Relaxed structures from a DFT study of a free-standing (112) film of 8 cation layers cut from tetragonal (P42/nmc) ZrO2; indexed on a 3.6 × 3.6 × 5.2 Å cell, with 1 × (O replaced by 2 Cl) on each face per 37 Å² cell

They can include metastable forms, forms that only their symmetry keeps from distorting, and reference structures, such as a clean host or a free molecule. Many lattices were held, and may come from another functional. Learned potentials proposed many of the starting structures, and made any amorphous part.

A film (4 Cl, 30 O and 16 Zr atoms), relaxed in r2SCAN+rVV10:
50
Lattice="5.0837 0 0 0 7.2749 0 0 0 31.5" pbc="T T F"
Cl 2.687 3.982 7.02
Cl 0.896 1.41 8.349
O 3.962 5.883 9.25
Zr 2.744 4.204 9.378
O 1.526 5.914 9.544
Zr 2.77 0.285 9.58
O 3.537 2.268 9.744
O 1.229 3.737 10.772
Zr 0.149 5.811 10.977
O 1.432 0.641 11.235
Zr 4.998 2.215 11.22
O 3.982 0.199 11.265
O 3.829 4.289 11.354
O 3.7 2.164 12.832
O 1.132 5.661 12.787
Zr 2.526 0.462 13.044
Zr 2.545 4.093 13.037
O 1.165 2.477 13.145
O 3.579 6.018 13.384
O 1.199 0.311 14.624
O 3.797 3.907 14.673
Zr 5.052 5.928 14.789
Zr 0.006 2.297 14.861
O 3.765 0.708 14.995
O 1.271 4.311 15.015
O 1.298 2.164 16.484
O 3.887 5.769 16.504
Zr 2.563 4.179 16.638
Zr 2.6 0.547 16.71
O 3.856 2.569 16.826
O 1.369 6.165 16.875
O 4.071 0.458 18.117
O 1.405 3.998 18.354
Zr 0.024 2.384 18.461
Zr 0.043 6.015 18.456
O 1.433 0.813 18.712
O 3.954 4.312 18.667
O 3.823 2.187 20.144
O 3.67 6.276 20.234
Zr 2.656 4.259 20.278
O 1.137 5.832 20.264
Zr 2.42 0.664 20.521
O 1.339 2.739 20.727
O 4.114 4.207 21.758
Zr 4.882 6.19 21.92
O 1.043 0.561 21.952
Zr 4.91 2.271 22.122
O 3.69 0.593 22.249
Cl 1.67 5.069 23.155
Cl 4.982 2.482 24.48

A film (4 Cl, 30 O and 16 Zr atoms), relaxed in r2SCAN+rVV10:
50
Lattice="5.0837 0 0 0 7.2749 0 0 0 31.4" pbc="T T F"
Cl 3.491 0.428 7.014
Cl 1.202 2.623 8.17
O 4.005 5.67 9.181
Zr 2.879 0.223 9.3
O 1.56 5.901 9.397
Zr 2.767 4.091 9.496
O 3.687 2.234 9.662
Zr 0.197 5.833 10.866
O 1.435 0.685 11.033
O 1.378 3.803 10.975
O 3.995 0.157 11.084
Zr 5.031 2.197 11.2
O 3.922 4.241 11.322
O 3.709 2.101 12.748
O 1.159 5.767 12.704
Zr 2.484 0.421 12.915
Zr 2.507 4.099 12.967
O 1.189 2.392 13.109
O 3.591 6.006 13.27
O 1.244 0.276 14.586
O 3.815 3.885 14.575
Zr 5.036 5.929 14.705
Zr 5.064 2.261 14.787
O 3.79 0.653 14.915
O 1.293 4.32 14.883
O 1.282 2.162 16.395
O 3.87 5.734 16.413
Zr 2.542 4.15 16.548
Zr 2.567 0.519 16.602
O 3.831 2.538 16.73
O 1.352 6.126 16.798
O 4.049 0.429 18.013
O 1.379 3.968 18.265
Zr 5.08 2.352 18.375
Zr 0.01 5.986 18.362
O 1.411 0.788 18.613
O 3.923 4.28 18.574
O 3.788 2.155 20.052
O 3.636 6.246 20.138
Zr 2.619 4.229 20.182
O 1.104 5.808 20.172
Zr 2.383 0.632 20.428
O 1.301 2.706 20.627
O 4.081 4.177 21.66
Zr 4.847 6.158 21.825
O 1.008 0.531 21.863
Zr 4.873 2.24 22.027
O 3.655 0.561 22.154
Cl 1.636 5.028 23.055
Cl 4.928 2.454 24.386

A film (4 Cl, 30 O and 16 Zr atoms), relaxed in r2SCAN+rVV10:
50
Lattice="5.0837 0 0 0 7.2749 0 0 0 31.3" pbc="T T F"
Cl 1.791 4.073 6.992
Cl 3.868 6.569 8.004
O 1.026 2.065 9.182
Zr 2.15 3.848 9.322
O 3.469 2.271 9.431
Zr 2.274 0.466 9.46
O 1.357 5.868 9.639
Zr 4.843 2.187 10.879
O 3.647 0.151 10.956
O 3.591 4.353 11.008
O 1.026 3.806 11.12
Zr 0.024 5.852 11.21
O 1.104 0.599 11.32
O 3.882 2.126 12.701
O 1.355 5.761 12.759
Zr 2.553 4.056 12.894
Zr 2.533 0.464 12.963
O 3.88 6.045 13.094
O 1.46 2.362 13.281
O 3.815 3.93 14.538
O 1.25 0.255 14.611
Zr 0.004 2.284 14.73
Zr 5.076 5.919 14.775
O 3.77 0.663 14.869
O 1.26 4.294 14.91
O 1.23 2.131 16.433
O 3.799 5.775 16.391
Zr 2.535 4.147 16.526
Zr 2.546 0.505 16.574
O 3.795 2.537 16.692
O 1.272 6.137 16.764
O 4.006 0.431 18.019
O 1.342 4.024 18.209
Zr 5.079 2.331 18.338
Zr 0.014 6.012 18.41
O 3.902 4.307 18.544
O 1.345 0.669 18.6
O 3.652 2.196 19.982
Zr 2.57 4.218 20.092
O 3.569 6.264 20.181
O 1.112 2.644 20.347
O 1.051 5.718 20.294
Zr 2.305 0.611 20.423
O 3.905 4.204 21.662
Zr 4.821 2.333 21.844
O 0.933 0.526 21.872
Zr 4.696 6.226 21.979
O 3.573 0.733 22.12
Cl 1.334 3.494 23.302
Cl 4.339 5.992 24.308

A film (4 Cl, 30 O and 16 Zr atoms), relaxed in r2SCAN+rVV10:
50
Lattice="5.0837 0 0 0 7.2749 0 0 0 31.4" pbc="T T F"
Cl 2.158 0.057 7.003
Cl 4.287 4.899 8.424
O 1.056 2.191 9.172
Zr 2.31 0.49 9.334
O 3.497 2.203 9.425
Zr 2.249 3.809 9.553
O 1.613 5.818 9.853
O 4.087 0.025 10.393
Zr 4.871 2.056 10.891
Zr 4.996 5.666 11.084
O 3.62 4.038 11.219
O 1.462 0.8 11.315
O 1.079 3.71 11.29
O 4.1 1.574 12.752
O 1.115 5.856 12.763
O 3.665 6.058 12.919
Zr 2.397 4.177 13.009
Zr 2.356 0.433 13.121
O 1.628 2.386 13.629
O 4.196 3.885 14.106
Zr 4.906 5.845 14.626
Zr 4.904 2.083 14.727
O 1.099 0.239 14.844
O 3.639 0.397 15
O 1.667 4.764 14.953
O 1.097 2.389 16.402
O 4.209 5.297 16.449
O 3.641 2.546 16.557
Zr 2.362 0.703 16.674
Zr 2.365 4.215 16.776
O 1.654 6.176 17.294
O 4.172 0.4 17.771
Zr 4.898 2.352 18.28
Zr 4.939 5.884 18.392
O 1.123 4.002 18.482
O 1.56 1.212 18.649
O 3.659 4.203 18.638
O 4.005 1.982 20.087
O 3.62 6.35 20.11
O 1.077 6.022 20.184
Zr 2.454 4.392 20.317
Zr 2.33 0.729 20.51
O 1.545 2.759 21.007
O 4.157 4.241 21.543
Zr 4.791 6.249 21.849
O 0.955 0.582 21.978
Zr 4.851 2.292 22.068
O 3.597 0.592 22.23
Cl 1.744 5.161 22.98
Cl 4.69 2.736 24.397
